Relaxed structures from a DFT study of SiH2Br2 adsorbed on Si-terminated TaSi2(10-12)

They can include metastable forms and reference structures, such as a clean host or a free molecule. Learned potentials proposed many of the starting structures, and made any amorphous part.

A slab (Br2H2Si61Ta27), relaxed in rev-vdW-DF2 with the first 45 atoms held:
92
Lattice="14.3049 0 0 -4.6427 10.6756 0 0 0 25" pbc="T T F"
Si 10.787 1.638 6
Si 6.519 2.264 6.038
Si -0.298 5.197 6
Si 9.74 5.822 6.038
Si 2.923 8.755 6
Si -1.344 9.381 6.038
Si 13.721 0.529 6.488
Si 2.636 4.087 6.488
Si 5.857 7.646 6.488
Ta 8.317 0.564 6.88
Si 4.068 1.101 6.86
Ta 11.538 4.123 6.88
Si 7.289 4.66 6.86
Ta 0.454 7.681 6.88
Si 10.509 8.218 6.86
Ta 0.257 3.004 7.31
Ta 3.478 6.563 7.31
Ta 6.698 10.121 7.31
Ta 1.67 0.107 7.74
Ta 4.891 3.665 7.74
Ta 8.112 7.224 7.74
Si 9.069 3.049 7.759
Si -2.015 6.607 7.759
Si 1.205 10.166 7.759
Si 12.182 1.921 8.132
Si 1.098 5.48 8.132
Si 4.319 9.038 8.132
Si 6.761 2.045 8.581
Si 2.493 2.671 8.62
Si 9.981 5.604 8.581
Si 5.714 6.229 8.62
Si -1.103 9.162 8.581
Si 8.935 9.788 8.62
Si 9.695 0.936 9.069
Si -1.389 4.494 9.069
Si 1.831 8.053 9.069
Si 0.042 1.508 9.442
Si 3.263 5.067 9.442
Si 6.483 8.625 9.442
Ta 4.291 0.971 9.461
Ta 7.512 4.53 9.461
Ta 10.733 8.088 9.461
Ta 10.536 3.411 9.891
Ta -0.548 6.97 9.891
Ta 2.672 10.528 9.891
Ta 11.953 0.519 10.311
Si 5.036 3.435 10.306
Ta 0.861 4.072 10.302
Si 8.295 7.009 10.344
Ta 4.083 7.639 10.297
Si -2.823 10.563 10.316
Si 8.179 2.33 10.7
Si 11.395 5.883 10.746
Si 0.313 9.449 10.681
Si 12.772 3.093 11.185
Si 5.903 6.003 11.184
Si 1.702 6.638 11.158
Si 4.912 10.204 11.178
Si 2.698 2.456 11.265
Si 9.134 9.54 11.252
Si 5.642 1.357 11.717
Si 8.869 4.913 11.696
Si -2.212 8.479 11.691
Ta 0.272 1.409 12.027
Ta 3.505 4.963 12.024
Ta 6.706 8.527 12.024
Si 10.418 1.905 12.202
Si -0.657 5.462 12.202
Si 2.552 9.04 12.202
Ta 3.325 0.228 12.395
Ta 6.528 3.795 12.371
Ta 9.771 7.327 12.559
Ta 7.906 0.898 12.836
Ta 0.08 8.049 12.813
Si 1.134 3.835 12.946
Si 4.348 7.371 12.939
Si 12.2 0.225 12.971
Ta 11.116 4.496 12.965
Si 4.154 2.665 13.246
Si 7.228 6.237 13.196
Si -3.704 9.844 13.204
Si 8.814 3.243 13.55
Si 12.717 2.562 13.581
Si 1.714 6.235 13.566
Si -2.064 6.94 13.594
Si 4.854 9.727 13.585
Si 1.009 10.428 13.616
H 9.422 7.592 14.406
H 11.109 4.735 14.863
Si 10.071 6.061 14.867
Br 8.375 5.337 16.227
Br -2.945 7.054 16.502

A slab (Br2H2Si61Ta27), relaxed in rev-vdW-DF2 with the first 45 atoms held:
92
Lattice="14.3049 0 0 -4.6427 10.6756 0 0 0 25" pbc="T T F"
Si 10.787 1.638 6
Si 6.519 2.264 6.038
Si -0.298 5.197 6
Si 9.74 5.822 6.038
Si 2.923 8.755 6
Si -1.344 9.381 6.038
Si 13.721 0.529 6.488
Si 2.636 4.087 6.488
Si 5.857 7.646 6.488
Ta 8.317 0.564 6.88
Si 4.068 1.101 6.86
Ta 11.538 4.123 6.88
Si 7.289 4.66 6.86
Ta 0.454 7.681 6.88
Si 10.509 8.218 6.86
Ta 0.257 3.004 7.31
Ta 3.478 6.563 7.31
Ta 6.698 10.121 7.31
Ta 1.67 0.107 7.74
Ta 4.891 3.665 7.74
Ta 8.112 7.224 7.74
Si 9.069 3.049 7.759
Si -2.015 6.607 7.759
Si 1.205 10.166 7.759
Si 12.182 1.921 8.132
Si 1.098 5.48 8.132
Si 4.319 9.038 8.132
Si 6.761 2.045 8.581
Si 2.493 2.671 8.62
Si 9.981 5.604 8.581
Si 5.714 6.229 8.62
Si -1.103 9.162 8.581
Si 8.935 9.788 8.62
Si 9.695 0.936 9.069
Si -1.389 4.494 9.069
Si 1.831 8.053 9.069
Si 0.042 1.508 9.442
Si 3.263 5.067 9.442
Si 6.483 8.625 9.442
Ta 4.291 0.971 9.461
Ta 7.512 4.53 9.461
Ta 10.733 8.088 9.461
Ta 10.536 3.411 9.891
Ta -0.548 6.97 9.891
Ta 2.672 10.528 9.891
Ta 11.946 0.51 10.293
Si 5.032 3.432 10.3
Ta 0.862 4.072 10.296
Si 8.28 7.024 10.331
Ta 4.075 7.629 10.292
Si -2.814 10.554 10.311
Si 8.184 2.319 10.695
Si 11.394 5.881 10.709
Si 0.314 9.438 10.692
Si 12.772 3.077 11.151
Si 5.901 6.018 11.193
Si 1.695 6.629 11.162
Si 4.908 10.181 11.165
Si 2.701 2.459 11.263
Si 9.126 9.576 11.254
Si 5.647 1.347 11.705
Si 8.888 4.938 11.741
Si -2.199 8.441 11.704
Ta 0.285 1.417 12.012
Ta 3.515 4.958 12.022
Ta 6.716 8.521 12
Si 10.411 1.913 12.197
Si -0.692 5.467 12.191
Si 2.536 9.011 12.202
Ta 3.339 0.226 12.381
Ta 6.504 3.793 12.373
Ta 9.751 7.38 12.477
Ta 7.896 0.846 12.805
Ta 0.044 8.009 12.832
Si 12.172 0.24 12.945
Si 1.126 3.827 12.935
Ta 11.156 4.452 12.873
Si 4.367 7.352 12.937
Si -3.61 9.871 13.138
Si 4.176 2.657 13.234
Si 7.272 6.197 13.276
Si 12.838 2.64 13.537
Si 8.75 3.156 13.511
Si 1.686 6.196 13.567
Si -2.186 6.869 13.633
Si 4.877 9.716 13.572
Si 1.006 10.409 13.614
H 9.528 8.193 14.23
Si 8.275 7.437 14.944
H 7.443 8.639 15.229
Br 9.951 4.05 15.319
Br 9.154 6.994 16.991

A slab (Br2H2Si61Ta27), relaxed in rev-vdW-DF2 with the first 45 atoms held:
92
Lattice="14.3049 0 0 -4.6427 10.6756 0 0 0 25" pbc="T T F"
Si 10.787 1.638 6
Si 6.519 2.264 6.038
Si -0.298 5.197 6
Si 9.74 5.822 6.038
Si 2.923 8.755 6
Si -1.344 9.381 6.038
Si 13.721 0.529 6.488
Si 2.636 4.087 6.488
Si 5.857 7.646 6.488
Ta 8.317 0.564 6.88
Si 4.068 1.101 6.86
Ta 11.538 4.123 6.88
Si 7.289 4.66 6.86
Ta 0.454 7.681 6.88
Si 10.509 8.218 6.86
Ta 0.257 3.004 7.31
Ta 3.478 6.563 7.31
Ta 6.698 10.121 7.31
Ta 1.67 0.107 7.74
Ta 4.891 3.665 7.74
Ta 8.112 7.224 7.74
Si 9.069 3.049 7.759
Si -2.015 6.607 7.759
Si 1.205 10.166 7.759
Si 12.182 1.921 8.132
Si 1.098 5.48 8.132
Si 4.319 9.038 8.132
Si 6.761 2.045 8.581
Si 2.493 2.671 8.62
Si 9.981 5.604 8.581
Si 5.714 6.229 8.62
Si -1.103 9.162 8.581
Si 8.935 9.788 8.62
Si 9.695 0.936 9.069
Si -1.389 4.494 9.069
Si 1.831 8.053 9.069
Si 0.042 1.508 9.442
Si 3.263 5.067 9.442
Si 6.483 8.625 9.442
Ta 4.291 0.971 9.461
Ta 7.512 4.53 9.461
Ta 10.733 8.088 9.461
Ta 10.536 3.411 9.891
Ta -0.548 6.97 9.891
Ta 2.672 10.528 9.891
Ta 11.954 0.523 10.318
Si 5.039 3.439 10.308
Ta 0.86 4.074 10.298
Si 8.271 7.01 10.309
Ta 4.085 7.632 10.3
Si -2.814 10.568 10.306
Si 8.175 2.328 10.701
Si 11.399 5.891 10.716
Si 0.311 9.447 10.693
Si 12.804 3.078 11.125
Si 5.919 6.022 11.242
Si 1.695 6.636 11.164
Si 4.914 10.188 11.174
Si 2.703 2.463 11.258
Si 9.149 9.577 11.252
Si 5.638 1.364 11.719
Si 8.868 4.938 11.695
Si -2.209 8.494 11.693
Ta 0.29 1.406 12.018
Ta 3.505 4.964 12.03
Ta 6.731 8.526 12.031
Si 10.405 1.88 12.195
Si -0.685 5.483 12.199
Si 2.536 9.03 12.201
Ta 3.319 0.235 12.383
Ta 6.534 3.799 12.376
Ta 9.768 7.359 12.391
Ta 7.898 0.876 12.826
Ta 0.049 8.032 12.833
Si 1.121 3.843 12.926
Ta 11.123 4.482 12.925
Si 4.352 7.37 12.942
Si 12.217 0.251 12.958
Si 4.137 2.662 13.25
Si 7.336 6.231 13.231
Si -3.72 9.786 13.244
Si 8.804 3.223 13.507
Si 12.799 2.57 13.583
Si 1.709 6.235 13.57
Si -2.187 6.931 13.613
Si 4.874 9.733 13.583
Si 0.992 10.424 13.618
H 10.2 5.085 14.435
Si 11.466 4.236 15.416
Br -0.926 2.544 15.974
H 11.971 5.242 16.395
Br 9.898 3.084 16.595
